Relaxed structures from a DFT study of SiClF3 adsorbed on Si-terminated TaSi2(10-12)

They can include metastable forms and reference structures, such as a clean host or a free molecule. Learned potentials proposed many of the starting structures, and made any amorphous part.

A slab (ClF3Si61Ta27), relaxed in rev-vdW-DF2 with the first 45 atoms held:
92
Lattice="14.3049 0 0 -4.6427 10.6756 0 0 0 25" pbc="T T F"
Si 10.787 1.638 6
Si 6.519 2.264 6.038
Si -0.298 5.197 6
Si 9.74 5.822 6.038
Si 2.923 8.755 6
Si -1.344 9.381 6.038
Si 13.721 0.529 6.488
Si 2.636 4.087 6.488
Si 5.857 7.646 6.488
Ta 8.317 0.564 6.88
Si 4.068 1.101 6.86
Ta 11.538 4.123 6.88
Si 7.289 4.66 6.86
Ta 0.454 7.681 6.88
Si 10.509 8.218 6.86
Ta 0.257 3.004 7.31
Ta 3.478 6.563 7.31
Ta 6.698 10.121 7.31
Ta 1.67 0.107 7.74
Ta 4.891 3.665 7.74
Ta 8.112 7.224 7.74
Si 9.069 3.049 7.759
Si -2.015 6.607 7.759
Si 1.205 10.166 7.759
Si 12.182 1.921 8.132
Si 1.098 5.48 8.132
Si 4.319 9.038 8.132
Si 6.761 2.045 8.581
Si 2.493 2.671 8.62
Si 9.981 5.604 8.581
Si 5.714 6.229 8.62
Si -1.103 9.162 8.581
Si 8.935 9.788 8.62
Si 9.695 0.936 9.069
Si -1.389 4.494 9.069
Si 1.831 8.053 9.069
Si 0.042 1.508 9.442
Si 3.263 5.067 9.442
Si 6.483 8.625 9.442
Ta 4.291 0.971 9.461
Ta 7.512 4.53 9.461
Ta 10.733 8.088 9.461
Ta 10.536 3.411 9.891
Ta -0.548 6.97 9.891
Ta 2.672 10.528 9.891
Ta 11.949 0.514 10.302
Si 5.046 3.442 10.312
Ta 0.865 4.073 10.3
Si 8.267 7.001 10.312
Ta 4.086 7.631 10.301
Si -2.817 10.559 10.313
Si 8.179 2.326 10.697
Si 11.399 5.885 10.697
Si 0.315 9.443 10.697
Si 12.777 3.084 11.174
Si 1.693 6.642 11.175
Si 4.914 10.201 11.175
Si 2.701 2.459 11.258
Si 5.922 6.018 11.259
Si 9.144 9.576 11.259
Si 5.651 1.358 11.711
Si 8.87 4.918 11.713
Si -2.214 8.477 11.714
Ta 0.288 1.411 12.022
Ta 3.509 4.969 12.022
Ta 6.729 8.527 12.023
Si 10.403 1.925 12.209
Si -0.682 5.485 12.212
Si 2.539 9.043 12.211
Ta 3.324 0.231 12.387
Ta 6.545 3.789 12.387
Ta 9.766 7.348 12.387
Ta 7.914 0.914 12.84
Ta 11.133 4.473 12.839
Ta 0.05 8.032 12.841
Si 12.214 0.26 12.945
Si 1.125 3.825 12.937
Si 4.346 7.381 12.943
Si 4.161 2.667 13.234
Si 7.377 6.226 13.238
Si -3.706 9.786 13.24
Si 12.749 2.633 13.573
Si 8.867 3.314 13.62
Si 1.68 6.203 13.577
Si -2.218 6.873 13.622
Si 4.898 9.759 13.576
Si 1.001 10.434 13.621
F 0.414 1.534 16.239
F 2.585 2.908 16.327
F 0.318 4.078 16.553
Si 1.127 2.771 16.918
Cl 1.202 2.521 18.912

A slab (ClF3Si61Ta27), relaxed in rev-vdW-DF2 with the first 45 atoms held:
92
Lattice="14.3049 0 0 -4.6427 10.6756 0 0 0 25" pbc="T T F"
Si 10.787 1.638 6
Si 6.519 2.264 6.038
Si -0.298 5.197 6
Si 9.74 5.822 6.038
Si 2.923 8.755 6
Si -1.344 9.381 6.038
Si 13.721 0.529 6.488
Si 2.636 4.087 6.488
Si 5.857 7.646 6.488
Ta 8.317 0.564 6.88
Si 4.068 1.101 6.86
Ta 11.538 4.123 6.88
Si 7.289 4.66 6.86
Ta 0.454 7.681 6.88
Si 10.509 8.218 6.86
Ta 0.257 3.004 7.31
Ta 3.478 6.563 7.31
Ta 6.698 10.121 7.31
Ta 1.67 0.107 7.74
Ta 4.891 3.665 7.74
Ta 8.112 7.224 7.74
Si 9.069 3.049 7.759
Si -2.015 6.607 7.759
Si 1.205 10.166 7.759
Si 12.182 1.921 8.132
Si 1.098 5.48 8.132
Si 4.319 9.038 8.132
Si 6.761 2.045 8.581
Si 2.493 2.671 8.62
Si 9.981 5.604 8.581
Si 5.714 6.229 8.62
Si -1.103 9.162 8.581
Si 8.935 9.788 8.62
Si 9.695 0.936 9.069
Si -1.389 4.494 9.069
Si 1.831 8.053 9.069
Si 0.042 1.508 9.442
Si 3.263 5.067 9.442
Si 6.483 8.625 9.442
Ta 4.291 0.971 9.461
Ta 7.512 4.53 9.461
Ta 10.733 8.088 9.461
Ta 10.536 3.411 9.891
Ta -0.548 6.97 9.891
Ta 2.672 10.528 9.891
Ta 11.949 0.514 10.302
Si 5.047 3.442 10.312
Ta 0.865 4.073 10.302
Si 8.267 7 10.312
Ta 4.085 7.631 10.301
Si -2.817 10.559 10.312
Si 8.179 2.326 10.697
Si 11.4 5.884 10.697
Si 0.315 9.443 10.697
Si 12.777 3.084 11.174
Si 1.693 6.642 11.174
Si 4.914 10.201 11.176
Si 2.7 2.458 11.255
Si 5.922 6.018 11.259
Si 9.143 9.576 11.26
Si 5.649 1.36 11.714
Si 8.87 4.918 11.713
Si -2.214 8.477 11.714
Ta 0.288 1.411 12.023
Ta 3.509 4.969 12.021
Ta 6.729 8.527 12.023
Si 10.403 1.926 12.21
Si -0.681 5.484 12.21
Si 2.539 9.044 12.21
Ta 3.324 0.23 12.387
Ta 6.545 3.789 12.386
Ta 9.766 7.347 12.387
Ta 7.913 0.914 12.84
Ta 11.134 4.473 12.84
Ta 0.05 8.032 12.84
Si 12.21 0.264 12.944
Si 1.13 3.823 12.945
Si 4.345 7.38 12.941
Si 4.149 2.668 13.234
Si 7.378 6.227 13.237
Si -3.707 9.785 13.239
Si 12.762 2.643 13.576
Si 8.867 3.313 13.619
Si 1.678 6.201 13.576
Si -2.217 6.872 13.62
Si 4.895 9.754 13.578
Si 1.003 10.432 13.622
F 5.238 6.523 16.234
F 3.305 4.839 16.264
Cl 6.006 3.69 16.671
Si 4.701 5.2 16.914
F 4.47 5.492 18.447

A slab (ClF3Si61Ta27), relaxed in rev-vdW-DF2 with the first 45 atoms held:
92
Lattice="14.3049 0 0 -4.6427 10.6756 0 0 0 25" pbc="T T F"
Si 10.787 1.638 6
Si 6.519 2.264 6.038
Si -0.298 5.197 6
Si 9.74 5.822 6.038
Si 2.923 8.755 6
Si -1.344 9.381 6.038
Si 13.721 0.529 6.488
Si 2.636 4.087 6.488
Si 5.857 7.646 6.488
Ta 8.317 0.564 6.88
Si 4.068 1.101 6.86
Ta 11.538 4.123 6.88
Si 7.289 4.66 6.86
Ta 0.454 7.681 6.88
Si 10.509 8.218 6.86
Ta 0.257 3.004 7.31
Ta 3.478 6.563 7.31
Ta 6.698 10.121 7.31
Ta 1.67 0.107 7.74
Ta 4.891 3.665 7.74
Ta 8.112 7.224 7.74
Si 9.069 3.049 7.759
Si -2.015 6.607 7.759
Si 1.205 10.166 7.759
Si 12.182 1.921 8.132
Si 1.098 5.48 8.132
Si 4.319 9.038 8.132
Si 6.761 2.045 8.581
Si 2.493 2.671 8.62
Si 9.981 5.604 8.581
Si 5.714 6.229 8.62
Si -1.103 9.162 8.581
Si 8.935 9.788 8.62
Si 9.695 0.936 9.069
Si -1.389 4.494 9.069
Si 1.831 8.053 9.069
Si 0.042 1.508 9.442
Si 3.263 5.067 9.442
Si 6.483 8.625 9.442
Ta 4.291 0.971 9.461
Ta 7.512 4.53 9.461
Ta 10.733 8.088 9.461
Ta 10.536 3.411 9.891
Ta -0.548 6.97 9.891
Ta 2.672 10.528 9.891
Ta 11.949 0.515 10.302
Si 5.046 3.442 10.312
Ta 0.865 4.073 10.3
Si 8.267 7 10.312
Ta 4.085 7.631 10.302
Si -2.817 10.559 10.312
Si 8.179 2.326 10.697
Si 11.399 5.884 10.697
Si 0.315 9.443 10.698
Si 12.777 3.084 11.174
Si 1.693 6.642 11.176
Si 4.914 10.201 11.174
Si 2.701 2.459 11.258
Si 5.922 6.018 11.26
Si 9.143 9.576 11.257
Si 5.649 1.359 11.713
Si 8.87 4.918 11.713
Si -2.214 8.477 11.714
Ta 0.288 1.411 12.021
Ta 3.508 4.969 12.023
Ta 6.729 8.528 12.023
Si 10.403 1.926 12.21
Si -0.682 5.485 12.209
Si 2.539 9.043 12.211
Ta 3.324 0.231 12.387
Ta 6.545 3.789 12.387
Ta 9.766 7.347 12.387
Ta 7.913 0.915 12.84
Ta 11.134 4.473 12.84
Ta 0.05 8.031 12.841
Si 12.213 0.265 12.945
Si 1.123 3.823 12.939
Si 4.346 7.381 12.943
Si 4.159 2.669 13.236
Si 7.377 6.226 13.238
Si -3.711 9.784 13.236
Si 12.762 2.643 13.575
Si 8.867 3.314 13.62
Si 1.676 6.197 13.578
Si -2.218 6.872 13.621
Si 4.899 9.761 13.576
Si 1.002 10.432 13.621
F 0.174 1.366 16.244
F 2.091 3.069 16.195
F 2.608 0.556 16.362
Si 1.613 1.695 16.811
Cl 1.553 1.824 18.818

A slab (ClF3Si61Ta27), relaxed in rev-vdW-DF2 with the first 45 atoms held:
92
Lattice="14.3049 0 0 -4.6427 10.6756 0 0 0 25" pbc="T T F"
Si 10.787 1.638 6
Si 6.519 2.264 6.038
Si -0.298 5.197 6
Si 9.74 5.822 6.038
Si 2.923 8.755 6
Si -1.344 9.381 6.038
Si 13.721 0.529 6.488
Si 2.636 4.087 6.488
Si 5.857 7.646 6.488
Ta 8.317 0.564 6.88
Si 4.068 1.101 6.86
Ta 11.538 4.123 6.88
Si 7.289 4.66 6.86
Ta 0.454 7.681 6.88
Si 10.509 8.218 6.86
Ta 0.257 3.004 7.31
Ta 3.478 6.563 7.31
Ta 6.698 10.121 7.31
Ta 1.67 0.107 7.74
Ta 4.891 3.665 7.74
Ta 8.112 7.224 7.74
Si 9.069 3.049 7.759
Si -2.015 6.607 7.759
Si 1.205 10.166 7.759
Si 12.182 1.921 8.132
Si 1.098 5.48 8.132
Si 4.319 9.038 8.132
Si 6.761 2.045 8.581
Si 2.493 2.671 8.62
Si 9.981 5.604 8.581
Si 5.714 6.229 8.62
Si -1.103 9.162 8.581
Si 8.935 9.788 8.62
Si 9.695 0.936 9.069
Si -1.389 4.494 9.069
Si 1.831 8.053 9.069
Si 0.042 1.508 9.442
Si 3.263 5.067 9.442
Si 6.483 8.625 9.442
Ta 4.291 0.971 9.461
Ta 7.512 4.53 9.461
Ta 10.733 8.088 9.461
Ta 10.536 3.411 9.891
Ta -0.548 6.97 9.891
Ta 2.672 10.528 9.891
Ta 11.949 0.514 10.3
Si 5.047 3.442 10.312
Ta 0.865 4.073 10.301
Si 8.267 7 10.313
Ta 4.086 7.631 10.302
Si -2.817 10.558 10.313
Si 8.178 2.326 10.697
Si 11.399 5.884 10.697
Si 0.315 9.443 10.697
Si 12.777 3.082 11.171
Si 1.693 6.643 11.175
Si 4.914 10.201 11.173
Si 2.702 2.459 11.259
Si 5.923 6.018 11.259
Si 9.143 9.576 11.26
Si 5.648 1.36 11.714
Si 8.869 4.919 11.714
Si -2.214 8.476 11.713
Ta 0.288 1.411 12.023
Ta 3.508 4.969 12.023
Ta 6.729 8.528 12.022
Si 10.402 1.926 12.213
Si -0.681 5.485 12.21
Si 2.539 9.043 12.208
Ta 3.324 0.23 12.387
Ta 6.545 3.789 12.388
Ta 9.765 7.348 12.388
Ta 7.913 0.914 12.839
Ta 11.134 4.473 12.84
Ta 0.05 8.031 12.84
Si 12.209 0.269 12.936
Si 1.126 3.824 12.942
Si 4.349 7.377 12.945
Si 4.156 2.668 13.238
Si 7.376 6.228 13.241
Si -3.704 9.784 13.238
Si 12.775 2.654 13.573
Si 8.866 3.315 13.622
Si 1.677 6.201 13.577
Si -2.219 6.874 13.621
Si 4.886 9.75 13.571
Si 1.003 10.431 13.62
F 6.81 8.956 16.338
F 8.913 10.427 16.332
Cl 10.997 1.181 16.73
Si 7.495 10.219 16.996
F 7.699 9.93 18.533

A slab (ClF3Si61Ta27), relaxed in rev-vdW-DF2 with the first 45 atoms held:
92
Lattice="14.3049 0 0 -4.6427 10.6756 0 0 0 25" pbc="T T F"
Si 10.787 1.638 6
Si 6.519 2.264 6.038
Si -0.298 5.197 6
Si 9.74 5.822 6.038
Si 2.923 8.755 6
Si -1.344 9.381 6.038
Si 13.721 0.529 6.488
Si 2.636 4.087 6.488
Si 5.857 7.646 6.488
Ta 8.317 0.564 6.88
Si 4.068 1.101 6.86
Ta 11.538 4.123 6.88
Si 7.289 4.66 6.86
Ta 0.454 7.681 6.88
Si 10.509 8.218 6.86
Ta 0.257 3.004 7.31
Ta 3.478 6.563 7.31
Ta 6.698 10.121 7.31
Ta 1.67 0.107 7.74
Ta 4.891 3.665 7.74
Ta 8.112 7.224 7.74
Si 9.069 3.049 7.759
Si -2.015 6.607 7.759
Si 1.205 10.166 7.759
Si 12.182 1.921 8.132
Si 1.098 5.48 8.132
Si 4.319 9.038 8.132
Si 6.761 2.045 8.581
Si 2.493 2.671 8.62
Si 9.981 5.604 8.581
Si 5.714 6.229 8.62
Si -1.103 9.162 8.581
Si 8.935 9.788 8.62
Si 9.695 0.936 9.069
Si -1.389 4.494 9.069
Si 1.831 8.053 9.069
Si 0.042 1.508 9.442
Si 3.263 5.067 9.442
Si 6.483 8.625 9.442
Ta 4.291 0.971 9.461
Ta 7.512 4.53 9.461
Ta 10.733 8.088 9.461
Ta 10.536 3.411 9.891
Ta -0.548 6.97 9.891
Ta 2.672 10.528 9.891
Ta 11.949 0.514 10.301
Si 5.046 3.442 10.313
Ta 0.865 4.073 10.302
Si 8.267 7 10.312
Ta 4.085 7.631 10.3
Si -2.817 10.559 10.312
Si 8.178 2.326 10.697
Si 11.399 5.885 10.697
Si 0.315 9.443 10.697
Si 12.777 3.084 11.175
Si 1.693 6.643 11.173
Si 4.914 10.2 11.174
Si 2.703 2.459 11.259
Si 5.922 6.018 11.258
Si 9.143 9.576 11.259
Si 5.649 1.36 11.714
Si 8.87 4.918 11.713
Si -2.215 8.477 11.714
Ta 0.288 1.411 12.023
Ta 3.508 4.969 12.022
Ta 6.73 8.528 12.022
Si 10.403 1.926 12.21
Si -0.681 5.484 12.208
Si 2.539 9.043 12.212
Ta 3.324 0.23 12.387
Ta 6.545 3.789 12.387
Ta 9.765 7.347 12.387
Ta 7.913 0.915 12.841
Ta 11.134 4.473 12.84
Ta 0.049 8.031 12.839
Si 12.21 0.264 12.943
Si 1.129 3.817 12.945
Si 4.347 7.383 12.936
Si 4.156 2.669 13.241
Si 7.379 6.226 13.237
Si -3.708 9.785 13.238
Si 12.76 2.641 13.576
Si 8.865 3.316 13.621
Si 1.664 6.19 13.572
Si -2.218 6.872 13.62
Si 4.902 9.762 13.577
Si 1.003 10.431 13.622
F 3.61 5.267 16.273
F 5.701 6.756 16.371
F 3.372 7.811 16.515
Si 4.239 6.558 16.933
Cl 4.274 6.368 18.934
